Relaxed crystal structures

Y2Mg2O5 (R-3m), relaxed in r2SCAN:
{"group": "R-3m", "cell": {"a": 3.507, "c": 32.274}, "sites": [["Y", "6c", 0, 0, 0.2867], ["Mg", "6c", 0, 0, 0.1355], ["O", "3a", 0, 0, 0], ["O", "6c", 0, 0, 0.2], ["O", "6c", 0, 0, 0.4013]]}

Y2Mg2O5 (P-3m1), relaxed in r2SCAN:
{"group": "P-3m1", "cell": {"a": 3.596, "c": 10.136}, "sites": [["O", "1a", 0, 0, 0], ["Y", "2d", "1/3", "2/3", 0.1459], ["O", "2d", "2/3", "1/3", 0.2044], ["Mg", "2d", "2/3", "1/3", 0.4016], ["O", "2d", "1/3", "2/3", 0.3954]]}

Y2Mg2O5 (Pnnm), relaxed in r2SCAN:
{"group": "Pnnm", "cell": {"a": 5.38, "b": 12.89, "c": 3.402}, "sites": [["Y", "4g", 0.1893, 0.1695, 0], ["Mg", "4g", 0.2512, 0.4525, 0], ["O", "2a", 0, 0, 0], ["O", "4g", 0.0973, 0.5979, 0], ["O", "4g", 0.4149, 0.3122, 0]]}

Y2Mg2O5 (P-1), relaxed in r2SCAN:
{"group": "P-1", "cell": {"a": 5.862, "b": 5.976, "c": 25.688, "alpha": 86.59, "beta": 86.74, "gamma": 90.01}, "sites": [["Y", "2i", 0.9914, 0.2816, 0.046], ["Y", "2i", 0.4857, 0.7816, 0.046], ["Y", "2i", 0.9662, 0.7182, 0.1157], ["Y", "2i", 0.4761, 0.2181, 0.1157], ["Y", "2i", 0.4402, 0.783, 0.2101], ["Y", "2i", 0.9552, 0.2832, 0.2101], ["Y", "2i", 0.4288, 0.2169, 0.2763], ["Y", "2i", 0.9336, 0.7171, 0.2763], ["O", "2i", 0.8412, 0.6448, 0.0337], ["O", "2i", 0.6419, 0.1448, 0.0337], ["O", "2i", 0.2698, 0.4987, 0.0807], ["O", "2i", 0.19, -0.0013, 0.0807], ["O", "2i", 0.8261, 0.3488, 0.13], ["O", "2i", 0.6091, 0.8488, 0.13], ["O", "2i", 0.3107, 0.1583, 0.1945], ["O", "2i", 0.0924, 0.6584, 0.1945], ["O", "2i", 0.7247, 0.004, 0.2457], ["O", "2i", 0.6528, 0.504, 0.2457], ["O", "2i", 0.2449, 0.893, 0.2876], ["O", "2i", 0.112, 0.3931, 0.2876], ["O", "2i", 0.8987, 0.1519, 0.3788], ["O", "2i", 0.416, 0.1635, 0.37], ["O", "2i", 0.8988, 0.6635, 0.3699], ["O", "2i", 0.4112, 0.6517, 0.379], ["Mg", "2i", 0.1463, 0.4054, 0.3692], ["Mg", "2i", 0.6556, 0.4076, 0.3806], ["Mg", "2i", 0.1687, 0.9056, 0.3694], ["Mg", "2i", 0.6538, 0.9073, 0.3805], ["Mg", "2i", 0.8891, 0.1344, 0.4583], ["Mg", "2i", 0.3812, 0.1368, 0.4591], ["Mg", "2i", 0.8898, 0.6368, 0.4591], ["Mg", "2i", 0.3809, 0.6344, 0.4585], ["O", "2i", 0.1333, 0.3852, 0.4582], ["O", "2i", 0.6367, 0.3857, 0.4596], ["O", "2i", 0.1365, 0.886, 0.4579], ["O", "2i", 0.6349, 0.885, 0.4597]]}

Y2Mg2O5 (P-3m1), relaxed in r2SCAN:
{"group": "P-3m1", "cell": {"a": 3.597, "c": 80.59}, "sites": [["O", "2d", "1/3", "2/3", 0.0107], ["Y", "2d", "2/3", "1/3", 0.0186], ["O", "2c", 0, 0, 0.0369], ["Y", "2d", "1/3", "2/3", 0.0553], ["O", "2d", "2/3", "1/3", 0.0631], ["O", "2d", "1/3", "2/3", 0.0845], ["Y", "2d", "2/3", "1/3", 0.0924], ["O", "2c", 0, 0, 0.1107], ["Y", "2d", "1/3", "2/3", 0.1291], ["O", "2d", "2/3", "1/3", 0.137], ["O", "2d", "1/3", "2/3", 0.1583], ["Y", "2d", "2/3", "1/3", 0.1662], ["O", "2c", 0, 0, 0.1846], ["Y", "2d", "1/3", "2/3", 0.2029], ["O", "2d", "2/3", "1/3", 0.2108], ["O", "2d", "1/3", "2/3", 0.2322], ["Y", "2d", "2/3", "1/3", 0.2401], ["O", "2c", 0, 0, 0.2584], ["Y", "2d", "1/3", "2/3", 0.2768], ["O", "2d", "2/3", "1/3", 0.2841], ["Mg", "2d", "2/3", "1/3", 0.3089], ["O", "2d", "1/3", "2/3", 0.3082], ["Mg", "2d", "1/3", "2/3", 0.334], ["O", "2d", "2/3", "1/3", 0.3341], ["Mg", "2d", "2/3", "1/3", 0.3596], ["O", "2d", "1/3", "2/3", 0.3596], ["Mg", "2d", "1/3", "2/3", 0.3851], ["O", "2d", "2/3", "1/3", 0.3851], ["Mg", "2d", "2/3", "1/3", 0.4107], ["O", "2d", "1/3", "2/3", 0.4107], ["Mg", "2d", "1/3", "2/3", 0.4362], ["O", "2d", "2/3", "1/3", 0.4362], ["Mg", "2d", "2/3", "1/3", 0.4617], ["O", "2d", "1/3", "2/3", 0.4617], ["Mg", "2d", "1/3", "2/3", 0.4872], ["O", "2d", "2/3", "1/3", 0.4872]]}

Y2Mg2O5 (P-3m1), relaxed in r2SCAN:
{"group": "P-3m1", "cell": {"a": 3.597, "c": 20.206}, "sites": [["O", "2d", "1/3", "2/3", 0.0426], ["Y", "2d", "2/3", "1/3", 0.0741], ["O", "2c", 0, 0, 0.1472], ["Y", "2d", "1/3", "2/3", 0.2205], ["O", "2d", "2/3", "1/3", 0.2497], ["O", "2d", "1/3", "2/3", 0.3459], ["Mg", "2d", "2/3", "1/3", 0.3485], ["Mg", "2d", "1/3", "2/3", 0.4488], ["O", "2d", "2/3", "1/3", 0.4494]]}

Y2Mg2O5 (R32), relaxed in r2SCAN:
{"group": "R32", "cell": {"a": 5.816, "c": 82.552}, "sites": [["Mg", "3a", 0, 0, 0], ["Mg", "9d", 0.5012, 0, 0], ["O", "6c", 0, 0, 0.3472], ["O", "18f", 0.8364, 0.6737, 0.0151], ["Mg", "6c", 0, 0, 0.6966], ["Mg", "18f", 0.169, 0.3529, 0.0296], ["O", "18f", 0.4837, 0.4859, 0.0434], ["Mg", "6c", 0, 0, 0.3932], ["Y", "6c", 0, 0, 0.7315], ["O", "18f", 0.6279, 0.6662, 0.0757], ["Y", "6c", 0, 0, 0.0865], ["Y", "6c", 0, 0, 0.4289], ["O", "18f", 0.7064, -0.0015, 0.1062], ["Y", "6c", 0, 0, 0.7833], ["Y", "6c", 0, 0, 0.1259], ["O", "18f", 0.9588, 0.3332, 0.1364], ["Y", "6c", 0, 0, 0.4803], ["Y", "6c", 0, 0, 0.8228], ["O", "9e", 0.7077, 0, 0.5]]}

Y2Mg2O5 (P21/m), relaxed in r2SCAN:
{"group": "P2_1/m", "cell": {"a": 6.728, "b": 3.974, "c": 8.463, "beta": 90.93}, "sites": [["Y", "2e", 0.0521, 0.25, 0.3349], ["Y", "2e", 0.3885, 0.25, 0.6576], ["Mg", "2e", 0.4356, 0.25, 0.1155], ["Mg", "2e", 0.839, 0.25, 0.0027], ["O", "2e", 0.0571, 0.25, 0.6076], ["O", "2e", 0.1297, 0.25, 0.0743], ["O", "2e", 0.3878, 0.25, 0.386], ["O", "2e", 0.5684, 0.25, 0.8911], ["O", "2e", 0.7283, 0.25, 0.2214]]}
